Relaxed structures from a DFT study of interstitial C near the interface of SiO2 on the polar faces of 4H-SiC

They can include metastable forms and reference structures, such as a clean host or a free molecule. Learned potentials proposed many of the starting structures, and made any amorphous part.

A periodic cell (C92H8O63Si120, charge +1, net moment 1 μB), relaxed in r2SCAN:
283
Lattice="11.0972 0 0 -0.4268 11.089 0 -0.8096 0.6209 25.9901" pbc="T T T"
C 4.035 4.614 0.517
C 6.15 6.893 0.649
C 3.167 7.648 0.586
C 7.973 1.105 0.738
C 4.941 1.649 0.694
C 0.938 5.37 0.719
C 8.299 9.126 0.69
C 10.872 0.225 0.783
C 1.886 2.433 0.771
C 9.993 3.143 0.833
C 7.025 3.93 0.776
C 0.185 8.359 0.783
C 5.314 9.853 0.768
C 2.325 10.604 0.757
C 9.135 6.128 0.978
Si 2.74 5.877 1.156
Si 3.624 2.908 1.277
Si 5.72 5.145 1.291
Si 7.838 7.389 1.337
Si 4.868 8.124 1.31
Si 1.903 8.86 1.333
Si 7.029 10.39 1.28
Si 1.48 0.719 1.408
Si 6.597 2.217 1.372
Si 0.599 3.638 1.39
Si 8.715 4.384 1.416
Si -0.249 6.652 1.415
Si 10.014 9.593 1.378
Si 4.039 11.068 1.387
Si 9.634 1.444 1.519
C 2.74 5.876 3.108
C 6.594 2.191 3.248
C 3.617 2.925 3.184
C 5.718 5.151 3.184
C 7.851 7.381 3.223
C 4.87 8.105 3.194
C 1.903 8.84 3.219
C 10.001 9.576 3.249
C 7.03 10.359 3.188
C 1.474 0.711 3.274
C 9.597 1.438 3.343
C 0.615 3.659 3.261
C 8.717 4.399 3.285
C -0.236 6.624 3.276
C 4.033 11.063 3.254
Si 2.336 4.161 3.831
Si 4.437 6.377 3.818
Si 1.488 7.109 3.844
Si 6.573 8.62 3.839
Si 6.165 0.469 3.874
Si 3.186 1.209 3.881
Si 0.209 1.94 3.931
Si 8.291 2.673 3.913
Si 5.305 3.423 3.855
Si 10.434 4.891 3.895
Si 7.425 5.643 3.858
Si 9.57 7.855 3.882
Si 3.601 9.336 3.869
Si 0.621 10.065 3.886
Si 8.723 10.798 3.905
C 5.307 3.413 5.748
C 2.336 4.155 5.735
C 7.43 5.633 5.744
C 4.443 6.373 5.72
C 1.483 7.102 5.738
C 6.577 8.6 5.733
C 6.163 0.448 5.759
C 3.18 1.2 5.771
C 0.195 1.93 5.798
C 8.289 2.664 5.782
C 10.434 4.883 5.768
C 9.573 7.842 5.761
C 3.599 9.329 5.758
C 0.616 10.059 5.773
C 8.717 10.787 5.779
Si 1.475 0.697 6.413
Si 9.572 1.426 6.397
Si 6.578 2.168 6.391
Si 3.606 2.922 6.397
Si 0.631 3.661 6.39
Si 8.718 4.395 6.38
Si 5.72 5.143 6.367
Si 2.753 5.873 6.385
Si -0.227 6.611 6.374
Si 7.854 7.361 6.367
Si 4.874 8.094 6.377
Si 1.899 8.824 6.394
Si 10.003 9.562 6.404
Si 7.008 10.309 6.404
Si 4.031 11.051 6.401
C 5.716 5.135 8.246
C -0.223 6.606 8.246
C 7.853 7.356 8.238
C 1.469 0.692 8.296
C 9.568 1.414 8.264
C 6.571 2.149 8.267
C 3.604 2.909 8.29
C 0.634 3.652 8.262
C 8.72 4.382 8.252
C 2.749 5.865 8.279
C 4.877 8.085 8.267
C 1.898 8.818 8.279
C 10.002 9.559 8.283
C 7.006 10.302 8.29
C 4.026 11.041 8.291
Si 6.982 3.88 8.848
Si 9.152 6.136 8.835
Si 7.865 0.939 8.926
Si 4.873 1.672 8.949
Si 1.899 2.423 8.933
Si 10.028 3.129 8.86
Si 4.023 4.631 8.926
Si 1.042 5.369 8.917
Si 6.155 6.852 8.897
Si 3.179 7.586 8.923
Si 0.188 8.323 8.908
Si 8.288 9.067 8.91
Si 5.3 9.803 8.93
Si 2.321 10.543 8.922
Si -0.674 11.287 8.918
C 10.038 3.107 10.719
C 6.972 3.861 10.697
C 9.151 6.131 10.681
C 7.866 0.934 10.833
C 1.895 2.423 10.835
C 4.026 4.623 10.831
C 1.04 5.356 10.824
C 6.155 6.842 10.791
C 3.182 7.58 10.826
C 0.182 8.309 10.796
C 8.286 9.056 10.8
C 5.299 9.795 10.83
C 2.314 10.536 10.806
C -0.681 11.287 10.807
C 4.868 1.662 10.874
Si 8.72 4.366 11.117
Si 1.46 0.687 11.418
Si 5.759 5.104 11.403
Si -0.269 6.573 11.408
Si 7.871 7.31 11.398
Si 1.885 8.81 11.427
Si 10.001 9.554 11.408
Si 7.012 10.287 11.448
Si 9.574 1.436 11.467
Si 6.593 2.173 11.464
Si 3.589 2.913 11.508
Si 0.591 3.634 11.465
Si 2.752 5.855 11.466
Si 4.89 8.07 11.473
Si 4.008 11.007 11.485
C 8.724 4.341 12.841
C 1.463 0.681 13.273
C 5.801 5.082 13.284
C -0.298 6.537 13.307
C 7.889 7.273 13.292
C 1.866 8.799 13.3
C 10.002 9.561 13.277
C 7.012 10.275 13.333
C 9.568 1.452 13.448
C 6.605 2.173 13.4
C 0.549 3.629 13.415
C 2.767 5.861 13.373
C 4.906 8.053 13.413
C 4.003 10.979 13.402
C 3.569 2.923 13.467
Si 7.623 5.441 13.815
Si 8.341 2.881 13.9
Si 10.182 4.796 13.866
Si 4.538 6.298 13.938
Si 1.405 7.077 13.909
Si 9.584 7.816 13.859
Si 0.605 10.046 13.889
Si 6.155 0.414 13.961
Si 3.15 1.149 13.967
Si 0.21 1.877 14.002
Si 5.333 3.411 13.974
Si 2.23 4.193 14.049
Si 6.648 8.523 13.971
Si 3.544 9.212 14.042
Si 8.715 10.773 13.954
C 8.706 4.411 15.166
H 1.239 7.157 15.355
O 9.527 7.936 15.491
O 0.66 10.206 15.535
O 2.945 1.028 15.599
O 5.492 3.612 15.608
O 4.764 6.154 15.571
O 6.968 8.544 15.605
O 8.713 10.498 15.589
O 5.613 11.43 15.573
O 0.412 1.657 15.664
O 1.966 4.455 15.667
O 3.325 8.908 15.66
Si 8.464 8.982 16.148
Si 1.517 0.541 16.217
H 8.687 4.449 16.252
Si 5.155 4.899 16.532
Si 6.202 0.635 17.132
H 10.375 1.677 17.097
Si 2.365 5.093 17.109
O 2.396 6.708 17.108
Si 3.057 8.195 17.108
O 7.425 1.668 17.303
O 3.85 4.541 17.418
O 4.864 1.338 17.718
O 6.236 5.257 17.676
O 8.71 8.878 17.721
O 4.505 8.1 17.814
O 1.196 11.479 17.815
O 6.061 10.304 17.87
O 9.991 1.429 17.951
O 2.065 9.069 18.042
O 1.474 4.517 18.338
Si 8.571 2.029 18.375
O 8.642 3.652 18.496
O 8.887 6.36 18.674
Si 5.547 8.983 18.659
Si 8.354 7.874 18.931
Si 1.436 10.283 18.899
Si 4.52 2.121 19.092
O 6.747 7.989 19.096
O 2.943 2.453 19.15
Si 5.823 4.964 19.256
O 5.428 3.404 19.369
Si 8.63 4.954 19.456
Si 1.85 3.538 19.589
O 0.005 9.963 19.572
O 8.139 1.305 19.768
H 4.778 5.849 19.762
O 4.819 9.497 20.001
O 0.474 2.846 20.106
O 7.172 5.127 20.143
O 2.44 10.606 20.154
O 4.921 1.099 20.273
O 9.07 8.418 20.27
O 9.729 4.699 20.607
Si 3.989 10.709 20.646
Si 10.098 9.559 20.76
O 2.477 4.352 20.876
Si -0.564 3.432 21.215
Si 8.636 0.994 21.266
O 9.205 10.793 21.322
O 1.359 6.539 21.631
O 9.513 2.288 21.729
O -0.102 8.877 21.948
Si 1.673 5.006 22.118
O 7.301 0.772 22.201
O 4.385 10.637 22.223
O 0.363 4.067 22.397
Si 0.439 7.494 22.555
O -0.821 6.496 22.869
Si 5.589 11.325 23.055
O 2.374 5.127 23.575
O 1.285 7.789 23.913
O 5.338 1.297 24.063
O 6.714 7.414 24.074
O 6.16 10.177 24.082
O 8.662 4.707 24.215
O 4.801 5.957 24.25
Si 9.674 5.976 24.244
O 3.981 8.319 24.226
O 4.314 3.609 24.269
O 2.255 10.109 24.292
O 8.681 10.866 24.3
O 0.018 11.472 24.325
O 2.723 1.587 24.365
O 9.883 2.383 24.391
C 7.768 8.088 24.354
O 8.864 7.483 24.504
Si 3.575 4.983 24.636
Si 2.442 8.575 24.719
Si 4.183 2.124 24.816
Si 5.167 7.4 24.802
Si 10.137 0.87 24.924
Si 7.539 9.898 24.851
Si 1.51 11.38 24.907
Si 8.766 3.31 25.111
O 7.498 2.209 25.327
O -0.202 5.88 25.283
H 1.018 3.057 25.664
H 6.242 4.524 25.672
H -0.628 8.95 25.676
H 4.47 10.488 25.665

A periodic cell (C92H8O63Si120, charge -1, net moment 1 μB), relaxed in r2SCAN:
283
Lattice="11.0972 0 0 -0.4268 11.089 0 -0.8096 0.6209 25.9901" pbc="T T T"
C 4.068 4.617 0.511
C 9.304 6.042 0.549
C 6.208 6.878 0.566
C 3.201 7.631 0.631
C 8.355 9.088 0.62
C 8.008 1.067 0.738
C 4.968 1.652 0.666
C 10.908 0.192 0.778
C 1.927 2.408 0.778
C 7.078 3.916 0.758
C 1.008 5.319 0.781
C 0.226 8.328 0.792
C 5.346 9.835 0.762
C 2.354 10.578 0.769
C 10.047 3.09 0.856
Si 5.763 5.144 1.25
Si 2.788 5.857 1.183
Si 7.959 7.312 1.15
Si 7.082 10.342 1.25
Si 6.635 2.202 1.346
Si 3.66 2.906 1.265
Si 4.926 8.091 1.288
Si 1.937 8.836 1.349
Si 1.51 0.696 1.406
Si 0.646 3.596 1.426
Si 8.789 4.378 1.358
Si -0.205 6.612 1.404
Si 10.041 9.558 1.354
Si 4.073 11.056 1.367
Si 9.673 1.403 1.524
C 2.777 5.849 3.127
C 7.92 7.325 3.107
C 6.628 2.165 3.227
C 3.649 2.907 3.182
C 8.765 4.389 3.236
C 5.757 5.13 3.159
C 4.915 8.077 3.176
C 1.936 8.813 3.23
C 10.034 9.55 3.237
C 7.073 10.321 3.165
C 4.069 11.046 3.24
C 1.507 0.682 3.277
C 9.63 1.409 3.348
C 0.652 3.619 3.289
C -0.21 6.593 3.258
Si 6.208 0.435 3.848
Si 5.343 3.403 3.827
Si 2.368 4.136 3.835
Si 7.466 5.622 3.808
Si 4.479 6.351 3.795
Si 1.516 7.075 3.837
Si 9.6 7.822 3.839
Si 6.632 8.568 3.774
Si 3.646 9.31 3.849
Si 3.22 1.186 3.867
Si 0.24 1.907 3.929
Si 8.327 2.657 3.88
Si 10.472 4.863 3.881
Si 0.651 10.037 3.878
Si 8.755 10.768 3.886
C 6.193 0.418 5.743
C 5.334 3.384 5.734
C 2.365 4.125 5.742
C 7.46 5.606 5.715
C 4.472 6.343 5.709
C 1.507 7.074 5.735
C 9.596 7.812 5.738
C 6.617 8.56 5.696
C 3.631 9.3 5.747
C 3.208 1.17 5.767
C 0.222 1.898 5.803
C 8.316 2.642 5.762
C 10.459 4.855 5.762
C 0.641 10.03 5.772
C 8.743 10.757 5.77
Si 5.751 5.117 6.343
Si 7.882 7.331 6.342
Si 1.502 0.668 6.405
Si 9.595 1.4 6.38
Si 6.606 2.142 6.369
Si 3.635 2.894 6.385
Si 0.657 3.634 6.38
Si 8.741 4.371 6.359
Si 2.78 5.848 6.373
Si -0.204 6.585 6.357
Si 4.91 8.066 6.35
Si 1.928 8.797 6.379
Si 10.026 9.532 6.385
Si 7.034 10.274 6.377
Si 4.061 11.022 6.384
C 8.739 4.365 8.244
C 5.74 5.117 8.235
C -0.204 6.59 8.24
C 7.874 7.337 8.228
C 1.491 0.673 8.295
C 9.586 1.397 8.257
C 6.592 2.131 8.258
C 3.627 2.89 8.288
C 0.654 3.634 8.26
C 2.772 5.848 8.276
C 4.902 8.068 8.255
C 1.92 8.801 8.276
C 10.022 9.539 8.276
C 7.026 10.28 8.277
C 4.048 11.023 8.286
Si 10.046 3.113 8.849
Si 7.002 3.863 8.834
Si 9.171 6.12 8.824
Si 7.882 0.919 8.91
Si 4.893 1.655 8.939
Si 1.92 2.406 8.924
Si 4.045 4.615 8.915
Si 1.062 5.354 8.904
Si 6.175 6.836 8.882
Si 3.202 7.57 8.91
Si 0.208 8.307 8.897
Si 8.306 9.05 8.898
Si 5.321 9.786 8.916
Si 2.343 10.526 8.915
Si -0.656 11.27 8.905
C 10.05 3.1 10.714
C 6.986 3.853 10.691
C 9.163 6.123 10.678
C 7.879 0.925 10.828
C 1.91 2.413 10.834
C 4.041 4.613 10.828
C 1.053 5.348 10.82
C 6.169 6.833 10.787
C 3.196 7.572 10.823
C 0.196 8.301 10.792
C 8.297 9.05 10.798
C 5.312 9.786 10.828
C 2.329 10.528 10.807
C -0.666 11.277 10.801
C 4.882 1.652 10.873
Si 8.732 4.359 11.111
Si 1.472 0.679 11.414
Si 5.772 5.096 11.397
Si -0.258 6.566 11.399
Si 7.883 7.303 11.392
Si 1.898 8.802 11.421
Si 10.013 9.545 11.4
Si 7.02 10.282 11.447
Si 9.588 1.428 11.455
Si 6.605 2.167 11.456
Si 3.602 2.903 11.504
Si 0.602 3.624 11.457
Si 2.765 5.846 11.456
Si 4.903 8.061 11.467
Si 4.021 11 11.483
C 8.731 4.337 12.838
C 1.468 0.674 13.275
C 5.808 5.078 13.284
C -0.292 6.533 13.305
C 7.894 7.27 13.293
C 1.871 8.793 13.3
C 10.008 9.557 13.274
C 7.011 10.279 13.344
C 9.575 1.449 13.439
C 6.612 2.174 13.397
C 0.555 3.622 13.413
C 2.773 5.855 13.367
C 4.91 8.05 13.418
C 4.008 10.976 13.41
C 3.573 2.917 13.476
Si 7.629 5.437 13.814
Si 8.348 2.876 13.897
Si 10.19 4.792 13.862
Si 4.541 6.294 13.934
Si 1.412 7.07 13.902
Si 9.589 7.813 13.855
Si 0.608 10.041 13.891
Si 8.72 10.774 13.945
Si 6.153 0.426 13.978
Si 3.15 1.142 13.978
Si 0.214 1.871 13.997
Si 5.338 3.41 13.973
Si 2.232 4.191 14.049
Si 6.652 8.523 13.973
Si 3.546 9.21 14.044
C 8.715 4.405 15.164
H 1.251 7.146 15.349
O 9.528 7.941 15.49
O 0.651 10.202 15.541
O 5.997 0.432 15.595
O 2.928 1.017 15.614
O 5.487 3.617 15.611
O 4.752 6.151 15.57
O 6.973 8.556 15.61
O 8.723 10.508 15.581
O 0.4 1.652 15.665
O 1.955 4.471 15.668
O 3.308 8.926 15.666
Si 8.472 8.995 16.146
Si 1.497 0.535 16.234
H 8.696 4.446 16.25
Si 5.139 4.899 16.537
H 10.314 1.708 17.097
Si 2.349 5.111 17.113
O 2.406 6.727 17.114
Si 3.03 8.229 17.122
Si 6.132 0.745 17.16
O 7.352 1.786 17.328
O 3.829 4.537 17.418
O 6.213 5.276 17.679
O 8.727 8.92 17.717
O 4.79 1.446 17.768
O 4.475 8.176 17.833
O 1.151 11.481 17.841
O 9.919 1.478 17.95
O 6.003 10.403 17.877
O 2.013 9.081 18.056
O 1.435 4.568 18.337
Si 8.52 2.119 18.393
O 8.656 3.735 18.541
O 8.88 6.426 18.702
Si 5.526 9.064 18.665
Si 8.34 7.941 18.945
Si 1.405 10.291 18.945
O 6.731 8.06 19.042
Si 4.466 2.214 19.168
O 2.91 2.623 19.342
Si 5.804 5.031 19.271
O 5.413 3.473 19.422
Si 8.619 5.036 19.509
Si 1.766 3.707 19.688
H 4.748 5.924 19.737
O 0.02 9.956 19.699
O 8.062 1.404 19.774
O 4.826 9.564 20.021
O 0.412 2.962 20.188
O 7.147 5.205 20.153
O 2.446 10.643 20.154
O 4.886 1.161 20.311
O 9.024 8.497 20.28
O 9.69 4.802 20.691
Si 3.982 10.759 20.682
Si 10.025 9.62 20.849
O 2.233 4.687 20.923
Si 8.563 1.079 21.271
Si -0.636 3.517 21.317
O 9.154 10.913 21.271
O 9.409 2.381 21.754
O 0.727 6.598 21.939
O 7.243 0.819 22.189
O -0.362 8.991 22.162
Si 1.443 5.181 22.268
O 6.547 7.457 22.348
O 4.363 10.677 22.253
O 0.271 4.076 22.545
Si -0.023 7.622 22.945
Si 5.551 11.41 23.085
C 6.6 7.828 23.484
O 2.35 5.397 23.588
O 9.725 6.97 23.584
O 5.307 1.465 23.982
O 7.711 8.475 23.958
O 1.028 7.906 24.143
O 4.062 3.621 24.171
O 3.795 8.096 24.172
O 6.088 10.352 24.194
O 8.59 4.693 24.333
O 4.923 5.866 24.275
O 2.32 10.081 24.322
O 8.656 10.899 24.265
O 0.02 11.385 24.337
O 2.687 1.537 24.364
O 9.922 2.363 24.391
Si 3.557 5.061 24.621
Si 5.171 7.402 24.684
Si 4.113 2.165 24.792
Si 2.364 8.537 24.781
Si 7.525 9.886 24.776
Si 10.145 0.841 24.918
Si 9.353 6.065 24.885
Si 1.514 11.323 24.923
Si 8.798 3.275 25.13
O 7.54 2.162 25.334
O -0.194 5.709 25.376
H 1.029 3.048 25.674
H 6.29 4.517 25.653
H -0.595 8.916 25.685
H 4.493 10.472 25.661

A periodic cell (C92H8O63Si120, charge -1, net moment 1 μB), relaxed in r2SCAN:
283
Lattice="11.0972 0 0 -0.4268 11.089 0 -0.8096 0.6209 25.9901" pbc="T T T"
C 4.035 4.646 0.542
C 6.182 6.912 0.606
C 3.181 7.676 0.603
C 4.96 1.675 0.7
C 9.225 6.114 0.692
C 8.328 9.169 0.708
C 10.885 0.259 0.797
C 7.984 1.131 0.756
C 1.901 2.459 0.788
C 7.048 3.965 0.784
C 0.953 5.4 0.774
C 0.192 8.379 0.796
C 5.33 9.881 0.785
C 2.335 10.631 0.767
C 10.011 3.162 0.862
Si 2.739 5.908 1.174
Si 7.944 7.356 1.198
Si 3.638 2.937 1.279
Si 5.744 5.187 1.265
Si 4.906 8.134 1.287
Si 1.908 8.877 1.328
Si 7.062 10.405 1.28
Si 1.487 0.746 1.409
Si 6.62 2.254 1.372
Si 0.609 3.668 1.402
Si 8.763 4.476 1.373
Si -0.285 6.654 1.404
Si 10.018 9.619 1.372
Si 4.054 11.091 1.384
Si 9.647 1.475 1.525
C 2.756 5.898 3.132
C 3.631 2.945 3.196
C 5.733 5.174 3.18
C 7.881 7.388 3.167
C 4.891 8.12 3.189
C 1.917 8.859 3.226
C 7.043 10.378 3.2
C 1.488 0.73 3.286
C 6.608 2.213 3.256
C 0.63 3.673 3.284
C 8.735 4.424 3.271
C -0.227 6.646 3.283
C 10.019 9.598 3.26
C 4.046 11.083 3.26
C 9.609 1.457 3.358
Si 5.323 3.449 3.845
Si 2.348 4.181 3.831
Si 7.449 5.67 3.827
Si 4.455 6.396 3.809
Si 1.49 7.126 3.837
Si 6.609 8.619 3.801
Si 6.183 0.485 3.868
Si 3.2 1.227 3.878
Si 0.221 1.958 3.933
Si 8.309 2.707 3.897
Si 10.443 4.915 3.886
Si 9.576 7.867 3.861
Si 3.62 9.349 3.855
Si 0.633 10.081 3.882
Si 8.737 10.815 3.899
C 2.349 4.169 5.747
C 7.444 5.649 5.738
C 4.458 6.388 5.724
C 1.496 7.117 5.745
C 6.595 8.61 5.722
C 6.176 0.463 5.763
C 3.193 1.214 5.779
C 0.208 1.942 5.809
C 8.302 2.68 5.783
C 5.32 3.429 5.751
C 10.447 4.898 5.774
C 9.583 7.858 5.761
C 3.615 9.342 5.758
C 0.63 10.073 5.781
C 8.73 10.802 5.785
Si 1.487 0.71 6.41
Si 9.582 1.44 6.39
Si 6.592 2.183 6.381
Si 3.62 2.937 6.392
Si 0.642 3.675 6.384
Si 8.729 4.411 6.368
Si 5.736 5.159 6.356
Si 2.767 5.889 6.378
Si -0.217 6.626 6.363
Si 7.867 7.374 6.353
Si 4.893 8.107 6.362
Si 1.914 8.837 6.386
Si 10.014 9.574 6.394
Si 7.02 10.317 6.39
Si 4.044 11.063 6.393
C 5.729 5.144 8.248
C -0.213 6.617 8.248
C 7.864 7.365 8.239
C 1.48 0.702 8.303
C 9.578 1.424 8.267
C 6.582 2.159 8.269
C 3.616 2.918 8.295
C 0.644 3.661 8.268
C 8.73 4.392 8.254
C 2.761 5.875 8.284
C 4.89 8.095 8.267
C 1.91 8.828 8.283
C 10.014 9.568 8.286
C 7.016 10.31 8.29
C 4.037 11.05 8.295
Si 6.993 3.889 8.843
Si 9.163 6.145 8.829
Si 7.875 0.947 8.919
Si 4.884 1.68 8.944
Si 1.91 2.432 8.93
Si 10.038 3.138 8.856
Si 4.035 4.64 8.922
Si 1.053 5.379 8.912
Si 6.166 6.861 8.89
Si 3.191 7.595 8.917
Si 0.199 8.331 8.903
Si 8.299 9.075 8.903
Si 5.311 9.811 8.924
Si 2.332 10.551 8.919
Si -0.664 11.296 8.914
C 10.047 3.111 10.722
C 6.981 3.865 10.699
C 9.16 6.135 10.682
C 7.875 0.938 10.836
C 1.905 2.426 10.84
C 4.035 4.627 10.835
C 1.049 5.36 10.826
C 6.163 6.846 10.792
C 3.191 7.584 10.828
C 0.191 8.313 10.798
C 8.295 9.06 10.801
C 5.307 9.799 10.833
C 2.323 10.54 10.81
C -0.672 11.291 10.81
C 4.877 1.666 10.878
Si 8.728 4.37 11.114
Si 1.469 0.691 11.418
Si 5.768 5.108 11.4
Si -0.26 6.576 11.403
Si 7.879 7.313 11.392
Si 1.895 8.813 11.426
Si 10.009 9.558 11.405
Si 7.02 10.291 11.446
Si 9.582 1.438 11.466
Si 6.602 2.176 11.462
Si 3.597 2.915 11.509
Si 0.599 3.637 11.463
Si 2.76 5.859 11.464
Si 4.898 8.073 11.47
Si 4.015 11.01 11.485
C 8.731 4.34 12.841
C 1.469 0.68 13.277
C 5.809 5.082 13.285
C -0.29 6.536 13.305
C 7.896 7.272 13.288
C 1.873 8.798 13.302
C 10.008 9.56 13.277
C 7.019 10.274 13.334
C 6.612 2.172 13.404
C 0.555 3.626 13.418
C 2.774 5.86 13.375
C 4.912 8.053 13.415
C 4.007 10.979 13.407
C 9.575 1.45 13.456
C 3.574 2.921 13.477
Si 7.629 5.441 13.814
Si 8.348 2.88 13.902
Si 10.189 4.796 13.865
Si 4.545 6.297 13.939
Si 1.412 7.076 13.908
Si 9.591 7.814 13.854
Si 0.61 10.044 13.89
Si 6.16 0.411 13.963
Si 3.153 1.144 13.98
Si 0.218 1.873 14.008
Si 5.34 3.41 13.975
Si 6.655 8.521 13.968
Si 3.55 9.209 14.048
Si 8.72 10.768 13.959
Si 2.235 4.192 14.053
C 8.713 4.411 15.167
H 1.245 7.154 15.354
O 9.533 7.925 15.486
O 0.656 10.195 15.536
O 2.94 1.009 15.613
O 5.503 3.611 15.608
O 4.774 6.151 15.571
O 6.972 8.53 15.602
O 8.717 10.48 15.593
O 5.612 11.416 15.573
O 0.421 1.648 15.67
O 1.96 4.452 15.669
O 3.329 8.9 15.667
Si 1.512 0.521 16.239
Si 8.467 8.962 16.153
H 8.693 4.448 16.254
Si 5.159 4.894 16.535
Si 6.196 0.607 17.139
H 10.366 1.683 17.08
Si 2.363 5.081 17.117
O 2.399 6.696 17.101
Si 3.056 8.184 17.118
O 7.413 1.643 17.307
O 3.85 4.529 17.406
O 4.851 1.298 17.721
O 6.235 5.249 17.68
O 8.712 8.832 17.72
O 4.502 8.084 17.824
O 1.17 11.433 17.836
O 9.979 1.385 17.915
O 6.064 10.27 17.857
O 2.059 9.048 18.05
O 1.478 4.508 18.343
Si 8.568 1.975 18.385
O 8.632 3.597 18.515
O 8.872 6.303 18.661
Si 5.551 8.962 18.672
Si 8.355 7.822 18.934
Si 1.426 10.244 18.938
Si 4.507 2.093 19.091
O 2.934 2.44 19.128
O 6.746 7.955 19.084
O 5.425 3.375 19.337
Si 5.823 4.936 19.262
Si 8.632 4.906 19.474
Si 1.836 3.516 19.601
O 0.023 9.887 19.642
O 8.153 1.201 19.748
H 4.772 5.814 19.766
O 4.83 9.491 20.005
O 0.449 2.805 20.051
O 7.169 5.086 20.147
O 2.454 10.586 20.162
O 4.913 1.086 20.277
O 9.075 8.346 20.262
O 9.732 4.646 20.611
Si 3.999 10.694 20.677
Si -0.993 9.451 20.831
O 2.454 4.303 20.894
Si -0.574 3.358 21.207
Si 8.636 0.902 21.266
O 9.206 10.708 21.333
O 9.504 2.209 21.69
O 1.296 6.449 21.658
O -0.147 8.733 22.011
O 7.288 0.715 22.167
Si 1.619 4.929 22.157
O 4.393 10.628 22.242
O 0.372 3.908 22.384
Si 0.384 7.346 22.675
O -0.73 6.279 23.102
Si 5.581 11.359 23.084
O 2.288 5.019 23.622
O 6.541 7.557 23.839
O 5.318 1.438 23.943
O 1.353 7.734 23.928
O 8.789 7.618 24.036
O 4.637 6.062 24.191
C 7.655 8.248 24.19
O 6.1 10.357 24.237
O 4.324 3.682 24.325
O 8.572 4.769 24.304
O 3.985 8.458 24.265
O 2.152 10.119 24.281
O 8.661 10.929 24.317
O 0.006 11.572 24.335
O 2.739 1.61 24.377
O 9.85 2.439 24.393
Si 9.472 6.166 24.511
Si 3.518 5.026 24.66
Si 5.176 7.465 24.728
Si 2.438 8.602 24.729
Si 4.191 2.18 24.813
Si 7.529 9.905 24.847
Si 10.106 0.93 24.931
Si 1.49 11.421 24.915
Si 8.75 3.378 25.131
O 7.491 2.246 25.353
O -0.202 5.917 25.366
H 1.019 3.092 25.682
H 6.263 4.565 25.678
H -0.65 8.958 25.688
H 4.496 10.514 25.682
